Relaxed structures from a DFT study of a C vacancy near the interface of SiO2 on the polar faces of 4H-SiC

They can include metastable forms and reference structures, such as a clean host or a free molecule. Learned potentials proposed many of the starting structures, and made any amorphous part.

A periodic cell (C181H16O126Si240, charge -1, net moment 1 μB), relaxed in HSE06:
563
Lattice="10.6704 11.089 0 -11.524 11.089 0 -0.8096 0.6209 25.9901" pbc="T T T"
C 4.06 4.633 0.511
C 3.635 15.735 0.505
C -7.928 7.633 0.64
C 3.168 7.624 0.627
C 4.514 12.742 0.627
C 0.972 5.301 0.733
C -4.937 6.872 0.714
C 6.153 6.865 0.706
C -2.815 9.038 0.717
C 8.27 9.035 0.713
C -3.556 12.14 0.748
C 7.536 12.14 0.742
C -6.586 12.724 0.66
C 0.542 16.397 0.74
C 1.888 2.382 0.777
C -1.081 3.055 0.804
C -4.06 3.902 0.783
C -1.907 6.073 0.815
C 0.189 8.294 0.808
C -5.785 9.823 0.797
C 5.305 9.821 0.776
C -8.777 10.565 0.776
C 2.321 10.567 0.756
C -0.668 11.208 0.779
C 10.424 11.205 0.783
C 1.463 13.477 0.769
C -1.508 14.147 0.807
C -4.491 14.982 0.791
C -2.344 17.163 0.826
C -0.246 19.383 0.821
Si 2.753 5.854 1.181
Si -7.895 13.988 1.247
Si 3.205 13.996 1.233
Si 2.325 16.948 1.182
Si -6.218 8.093 1.345
Si 4.868 8.093 1.341
Si -4.055 10.331 1.29
Si 7.027 10.329 1.283
Si 4.04 11.06 1.345
Si -5.789 16.223 1.304
Si 5.312 16.227 1.301
Si 0.608 3.582 1.401
Si -2.356 4.327 1.402
Si -0.218 6.591 1.446
Si -3.236 7.328 1.361
Si 1.906 8.824 1.354
Si -1.1 9.505 1.395
Si -7.059 11.047 1.377
Si -10.065 11.753 1.398
Si 1.041 11.754 1.391
Si -4.924 13.268 1.367
Si 6.171 13.276 1.351
Si 0.183 14.672 1.401
Si -2.789 15.414 1.408
Si -3.682 18.418 1.368
Si 1.467 19.913 1.358
Si -1.548 20.592 1.392
Si -1.885 12.458 1.514
Si 9.202 12.457 1.513
Si -0.657 17.679 1.455
C 2.751 5.839 3.126
C 2.322 16.943 3.131
C -3.211 7.326 3.241
C -6.216 8.079 3.225
C 4.868 8.073 3.206
C 1.92 8.806 3.226
C -4.05 10.315 3.205
C 7.022 10.316 3.195
C 4.046 11.087 3.193
C -4.927 13.24 3.248
C 6.172 13.259 3.233
C -7.902 13.984 3.171
C 3.197 14.009 3.156
C -5.802 16.201 3.2
C 5.304 16.213 3.199
C 1.476 19.899 3.243
C 0.619 3.606 3.275
C -2.357 4.364 3.271
C -0.212 6.574 3.295
C -1.073 9.526 3.277
C -7.057 11.037 3.253
C -10.057 11.756 3.274
C 1.053 11.759 3.265
C -1.914 12.479 3.345
C 9.171 12.476 3.344
C 0.194 14.701 3.275
C -2.793 15.45 3.277
C -0.658 17.666 3.306
C -3.668 18.418 3.252
C -1.533 20.612 3.27
Si 2.341 4.124 3.829
Si 4.441 6.349 3.83
Si -4.497 8.575 3.842
Si 2.77 12.286 3.845
Si 4.885 14.487 3.842
Si 1.917 15.224 3.825
Si 4.021 17.437 3.827
Si 0.205 1.894 3.93
Si -0.647 4.849 3.9
Si -3.654 5.602 3.858
Si 1.512 7.08 3.861
Si -1.498 7.808 3.896
Si 6.544 8.579 3.854
Si -7.49 9.309 3.872
Si 3.63 9.374 3.898
Si 0.667 10.016 3.9
Si -2.349 10.748 3.91
Si 8.708 10.749 3.906
Si -5.344 11.517 3.871
Si 5.738 11.537 3.851
Si -8.338 12.266 3.865
Si -0.204 12.98 3.929
Si -3.222 13.722 3.9
Si 7.87 13.73 3.895
Si -6.215 14.477 3.852
Si -1.083 15.934 3.901
Si -4.099 16.689 3.863
Si 1.063 18.167 3.858
Si -1.965 18.897 3.899
Si 0.183 21.115 3.889
C 2.335 4.091 5.739
C -3.651 5.602 5.748
C 4.434 6.294 5.724
C 1.497 7.034 5.745
C -4.498 8.565 5.739
C 5.738 11.53 5.738
C 2.761 12.301 5.741
C 4.888 14.486 5.741
C 1.916 15.228 5.734
C 4.023 17.439 5.729
C 0.189 1.883 5.802
C -0.655 4.843 5.776
C -1.493 7.805 5.775
C 6.431 8.583 5.751
C -7.492 9.301 5.764
C 0.772 9.979 5.79
C -2.323 10.739 5.788
C 8.691 10.741 5.785
C -5.337 11.494 5.76
C -8.339 12.247 5.766
C -0.209 12.971 5.801
C -3.221 13.715 5.778
C 7.866 13.724 5.773
C -6.211 14.453 5.751
C -1.086 15.934 5.777
C -4.099 16.683 5.752
C 1.049 18.168 5.751
C -1.993 18.899 5.778
C 0.179 21.112 5.78
Si 4.013 11.008 6.331
Si 0.633 3.614 6.383
Si -2.369 4.36 6.373
Si 2.754 5.808 6.379
Si -0.2 6.574 6.373
Si -3.217 7.331 6.362
Si -6.208 8.069 6.37
Si 4.606 8.056 6.421
Si 2.163 8.678 6.446
Si -0.999 9.511 6.402
Si -4.051 10.27 6.397
Si 6.959 10.272 6.392
Si -7.052 11.019 6.392
Si -10.048 11.749 6.405
Si 1.097 11.737 6.399
Si -1.927 12.478 6.387
Si 9.134 12.473 6.385
Si -4.933 13.218 6.38
Si 6.149 13.232 6.373
Si -7.911 13.966 6.39
Si 3.192 13.994 6.381
Si 0.218 14.712 6.379
Si -2.804 15.452 6.375
Si -5.807 16.192 6.363
Si 5.304 16.208 6.358
Si 2.328 16.94 6.381
Si -0.67 17.671 6.37
Si -3.747 18.432 6.365
Si 1.473 19.887 6.39
Si -1.539 20.617 6.4
C -5.37 5.116 8.241
C -3.228 7.333 8.237
C -5.803 16.195 8.248
C -0.647 17.672 8.245
C -3.681 18.423 8.239
C 0.642 3.62 8.261
C -2.366 4.356 8.251
C 2.758 5.83 8.287
C -0.206 6.577 8.251
C 4.874 8.049 8.314
C -6.208 8.065 8.265
C -9.193 8.796 8.28
C 1.915 8.779 8.331
C -1.065 9.531 8.284
C -4.072 10.277 8.287
C 6.998 10.278 8.287
C -7.059 11.016 8.288
C 4.034 11.023 8.282
C -10.047 11.753 8.294
C 1.066 11.755 8.292
C -1.939 12.477 8.259
C 9.143 12.474 8.258
C -4.94 13.21 8.262
C 6.152 13.218 8.256
C -7.911 13.965 8.289
C 3.189 13.979 8.281
C 0.22 14.716 8.257
C -2.796 15.445 8.252
C 2.33 16.934 8.278
C -1.523 20.621 8.284
Si -1.06 3.099 8.846
Si -1.928 6.113 8.823
Si -1.481 14.193 8.845
Si -4.536 14.944 8.835
Si 6.564 14.945 8.831
Si -2.373 17.207 8.818
Si 1.054 5.339 8.913
Si -4.928 6.832 8.884
Si -7.908 7.566 8.912
Si 0.212 8.295 8.908
Si -2.785 9.045 8.897
Si -5.781 9.782 8.918
Si 5.292 9.778 8.921
Si -8.765 10.52 8.914
Si 2.343 10.512 8.916
Si -0.649 11.263 8.904
Si -3.642 12.005 8.914
Si 7.437 12.002 8.911
Si -6.639 12.736 8.94
Si 4.453 12.734 8.928
Si -9.615 13.484 8.924
Si 1.489 13.486 8.919
Si -7.493 15.69 8.921
Si 3.607 15.698 8.912
Si 0.623 16.435 8.904
Si -5.372 17.919 8.895
Si -0.235 19.389 8.897
Si -3.244 20.135 8.899
Si -1.097 22.351 8.905
Si 3.187 7.552 8.954
C -1.046 3.088 10.707
C -1.933 6.117 10.671
C -1.47 14.181 10.706
C -4.541 14.932 10.685
C 6.556 14.935 10.682
C -2.364 17.209 10.668
C 1.051 5.335 10.825
C -4.929 6.829 10.781
C -7.903 7.567 10.817
C 0.192 8.287 10.802
C -2.797 9.043 10.793
C -5.784 9.782 10.822
C 5.304 9.781 10.832
C -8.769 10.521 10.802
C 2.33 10.52 10.811
C -11.767 11.27 10.797
C -0.663 11.271 10.797
C -3.642 12.009 10.824
C 7.447 12.008 10.823
C -9.616 13.493 10.83
C 1.483 13.497 10.827
C -7.486 15.69 10.829
C 3.612 15.698 10.819
C 0.624 16.43 10.814
C -5.358 17.91 10.795
C -0.234 19.382 10.787
C -3.234 20.131 10.796
C 3.191 7.552 10.853
C -6.643 12.734 10.868
C 4.453 12.741 10.868
Si -2.365 4.351 11.087
Si -2.792 15.441 11.085
Si -1.514 1.421 11.448
Si -5.325 5.091 11.381
Si -0.258 6.556 11.399
Si -3.212 7.297 11.381
Si -9.201 8.796 11.413
Si 1.896 8.794 11.424
Si -1.08 9.539 11.394
Si -4.073 10.277 11.434
Si 7.014 10.277 11.437
Si -10.054 11.76 11.404
Si 1.05 11.761 11.405
Si -1.933 12.512 11.448
Si -4.917 13.249 11.447
Si 6.176 13.251 11.445
Si 0.179 14.708 11.45
Si -5.753 16.176 11.391
Si 2.337 16.931 11.446
Si -0.687 17.648 11.389
Si -3.645 18.384 11.386
Si -1.515 20.628 11.389
Si 0.602 3.616 11.455
Si 2.763 5.833 11.465
Si -6.194 8.058 11.457
Si 4.9 8.054 11.469
Si -7.074 10.994 11.476
Si 4.021 10.998 11.48
Si -7.923 13.984 11.5
Si 3.176 13.989 11.494
C -2.358 4.334 12.81
C -2.785 15.424 12.809
C -5.28 5.079 13.262
C -0.286 6.525 13.3
C -3.196 7.266 13.278
C -9.22 8.792 13.287
C 1.876 8.792 13.3
C -1.081 9.556 13.264
C -4.077 10.277 13.323
C 7.018 10.276 13.328
C -10.049 11.761 13.262
C 1.049 11.765 13.264
C -5.707 16.164 13.271
C -0.713 17.617 13.291
C -3.623 18.354 13.282
C -1.509 20.642 13.259
C -1.516 1.448 13.426
C 0.562 3.619 13.41
C 2.783 5.85 13.369
C -6.178 8.052 13.4
C 4.919 8.051 13.413
C -7.077 10.975 13.4
C 4.019 10.979 13.406
C -1.94 12.539 13.425
C -4.903 13.263 13.38
C 6.194 13.264 13.379
C 0.137 14.713 13.404
C 2.357 16.945 13.351
C -7.943 14.004 13.464
C 3.155 14.01 13.459
Si -0.905 4.787 13.841
Si -3.459 5.432 13.784
Si -1.501 7.81 13.841
Si -1.331 15.878 13.836
Si -3.886 16.521 13.787
Si -1.929 18.899 13.84
Si -2.743 2.877 13.867
Si -6.543 6.295 13.912
Si 4.555 6.293 13.923
Si 1.419 7.067 13.897
Si -10.481 10.04 13.877
Si 0.617 10.044 13.883
Si -2.368 10.773 13.923
Si 8.727 10.77 13.923
Si -3.167 13.967 13.866
Si 0.993 18.156 13.886
Si 0.222 1.867 13.988
Si 2.244 4.189 14.045
Si -4.433 8.523 13.952
Si 6.664 8.522 13.959
Si -7.542 9.211 14.026
Si 3.555 9.213 14.035
Si -5.354 11.515 13.961
Si 5.742 11.516 13.963
Si -8.364 12.23 13.958
Si 2.734 12.235 13.959
Si -0.202 12.96 13.988
Si -6.176 14.498 13.959
Si 4.921 14.501 13.953
Si 1.819 15.283 14.034
C -2.38 4.402 15.127
C -2.803 15.491 15.126
H 1.256 7.136 15.345
H 0.834 18.227 15.333
O -6.307 6.16 15.543
O -1.56 7.941 15.472
O -10.429 10.206 15.523
O 0.666 10.214 15.528
O -1.981 19.029 15.471
O 0.424 1.648 15.649
O 4.794 6.156 15.553
O -4.107 8.559 15.584
O 6.996 8.558 15.59
O -7.772 8.936 15.646
O -2.365 10.511 15.555
O 8.738 10.508 15.555
O -5.459 11.532 15.579
O 5.638 11.534 15.581
O -8.574 12.108 15.588
O 2.522 12.119 15.59
O -6.014 14.71 15.591
O 5.084 14.717 15.585
O 1.988 4.475 15.663
O 3.324 8.938 15.655
O -0.003 12.746 15.651
O 1.563 15.574 15.652
Si -2.612 9.001 16.117
Si -3.032 20.088 16.119
H -2.399 4.443 16.211
Si -9.998 11.624 16.211
Si 1.099 11.633 16.214
H -2.819 15.531 16.211
Si -6.341 15.996 16.516
Si 4.755 16.002 16.509
H -0.704 1.762 17.074
Si 2.398 5.132 17.093
O 2.443 6.746 17.09
Si -8.024 8.244 17.104
Si 3.071 8.244 17.111
Si -5.31 11.839 17.141
Si 5.787 11.843 17.142
H -1.133 12.851 17.079
Si 1.97 16.224 17.085
O 2.013 17.838 17.083
O -4.079 12.863 17.329
O 7.018 12.867 17.325
O -7.647 15.655 17.404
O 3.449 15.66 17.397
O -4.832 5.277 17.645
O -2.351 8.946 17.685
O -6.642 12.554 17.738
O 4.455 12.558 17.739
O -5.258 16.359 17.652
O -2.771 20.031 17.687
O -6.569 8.188 17.791
O 4.526 8.191 17.8
O -9.878 11.486 17.813
O 1.222 11.492 17.815
O -1.082 1.554 17.938
O -5.041 10.409 17.863
O 6.057 10.412 17.865
O -1.51 12.64 17.942
O -9.019 9.093 18.059
O 2.072 9.092 18.063
O 1.506 4.591 18.329
O 1.078 15.682 18.321
Si -2.919 13.246 18.385
Si 8.179 13.25 18.379
O -2.386 3.783 18.505
O -2.815 14.868 18.512
Si -5.527 9.07 18.636
Si 5.57 9.075 18.641
O -2.153 6.483 18.707
O -2.585 17.568 18.711
Si -2.713 7.99 18.929
Si -9.62 10.316 18.932
Si 1.475 10.32 18.933
Si -3.139 19.078 18.932
O -4.323 8.073 19.037
O -4.749 19.167 19.04
Si -6.978 13.305 19.137
Si 4.119 13.311 19.137
Si -5.226 5.04 19.239
Si -5.655 16.124 19.245
O -8.539 13.692 19.274
O 2.56 13.704 19.277
O -6.051 14.572 19.416
O 5.05 14.578 19.41
Si -2.407 5.075 19.481
Si -2.838 16.162 19.486
Si 1.883 3.711 19.65
Si 1.455 14.81 19.648
H -6.274 5.939 19.712
O 0.067 10.022 19.656
H -6.703 17.024 19.716
O -0.356 21.103 19.655
O -3.346 12.55 19.782
O 7.752 12.555 19.775
O -6.239 9.552 19.989
O 4.861 9.56 19.993
O -3.883 5.232 20.124
O -4.313 16.316 20.131
O 0.526 3.01 20.185
O -8.586 10.657 20.153
O 2.51 10.661 20.153
O 0.101 14.107 20.186
O -2.054 8.599 20.256
O -6.567 12.249 20.277
O 4.528 12.256 20.278
O -2.478 19.684 20.259
O -1.317 4.851 20.644
O -1.747 15.941 20.649
Si -7.039 10.764 20.668
Si 4.056 10.77 20.669
Si -1.007 9.688 20.815
Si -1.434 20.777 20.814
O 2.437 4.653 20.875
O 2.004 15.761 20.87
Si -0.515 3.6 21.29
O -1.85 10.975 21.311
O 9.249 10.979 21.301
Si -2.847 12.253 21.283
Si 8.249 12.255 21.275
Si -0.94 14.691 21.293
O -1.553 2.46 21.733
O -1.976 13.548 21.735
O 1.057 6.691 21.76
O 0.618 17.794 21.762
O -0.24 9.005 22.065
O -0.671 20.106 22.073
Si 1.659 5.242 22.177
O -6.573 10.684 22.217
O 4.519 10.692 22.219
O -4.173 12.029 22.205
O 6.925 12.027 22.195
Si 1.228 16.347 22.174
O 0.416 4.215 22.483
O -0.009 15.312 22.484
Si 0.199 7.628 22.764
Si -0.234 18.73 22.772
Si -5.47 11.531 23.068
Si 5.627 11.54 23.062
O -1.12 6.785 23.22
O -1.552 17.888 23.232
O 2.538 5.489 23.51
O 2.107 16.61 23.505
O -6.302 12.659 23.839
O 4.807 12.684 23.822
O 1.152 7.914 24.042
O 0.724 19.02 24.049
O -2.261 4.461 24.125
O -2.691 15.558 24.132
O -7.396 14.791 24.242
O 3.675 14.805 24.206
O -1.334 2.036 24.34
O -6.021 6.007 24.32
O -7.161 8.196 24.29
O 3.934 8.189 24.278
O -4.419 8.259 24.305
O 2.37 10.115 24.335
O -4.927 10.659 24.299
O 6.17 10.666 24.293
O -0.001 11.266 24.341
O -1.768 13.13 24.34
O -6.45 17.089 24.319
O -4.854 19.349 24.297
O -8.716 10.126 24.353
O -2.384 10.389 24.357
O -11.096 11.254 24.358
O -8.894 12.678 24.387
O 2.211 12.67 24.362
O -2.813 21.474 24.36
Si -1.503 5.877 24.494
Si -1.938 16.975 24.503
Si -7.841 16.264 24.62
Si 3.252 16.277 24.61
Si 3.656 13.311 24.742
Si -5.777 7.526 24.84
Si 5.315 7.521 24.836
Si -8.656 8.573 24.783
Si 2.439 8.565 24.776
Si -7.44 13.296 24.768
Si -3.777 9.685 24.855
Si 7.311 9.683 24.851
Si -9.597 11.33 24.927
Si 1.501 11.328 24.91
Si -1.461 11.639 24.91
Si 9.633 11.634 24.914
Si -2.296 3.125 25.073
Si -2.726 14.219 25.077
O -0.097 5.667 25.311
O -0.529 16.77 25.318
O -2.543 6.763 25.371
O -4.075 13.239 25.362
O 7.026 13.235 25.355
O -2.979 17.858 25.381
H 0.995 3.011 25.673
H -4.836 4.518 25.679
H -0.649 8.87 25.705
H 4.473 10.443 25.674
H -6.622 10.456 25.695
H 0.565 14.105 25.666
H -5.268 15.588 25.688
H -1.076 19.956 25.717
